Relaxed crystal structures

TiV8 (P-3m1), relaxed in PBEsol:
{"group": "P-3m1", "cell": {"a": 4.207, "c": 7.816}, "sites": [["Ti", "1a", 0, 0, 0], ["V", "2d", "1/3", "2/3", 0.1262], ["V", "2d", "1/3", "2/3", 0.7769], ["V", "2c", 0, 0, 0.3383], ["V", "2d", "1/3", "2/3", 0.4474]]}

TiV5Ga2 (P-4m2), relaxed in PBEsol:
{"group": "P-4m2", "cell": {"a": 4.774, "c": 4.755}, "sites": [["Ti", "1a", 0, 0, 0], ["V", "1d", 0, 0, 0.5], ["V", "4k", 0.254, 0.5, 0.2571], ["Ga", "2g", 0, 0.5, 0.7495]]}

TiV8 (I4/mmm), relaxed in r2SCAN:
{"group": "I4/mmm", "cell": {"a": 3.043, "c": 27.522}, "sites": [["Ti", "2a", 0, 0, 0], ["V", "4e", 0, 0, 0.4393], ["V", "4e", 0, 0, 0.1163], ["V", "4e", 0, 0, 0.3308], ["V", "4e", 0, 0, 0.2225]]}
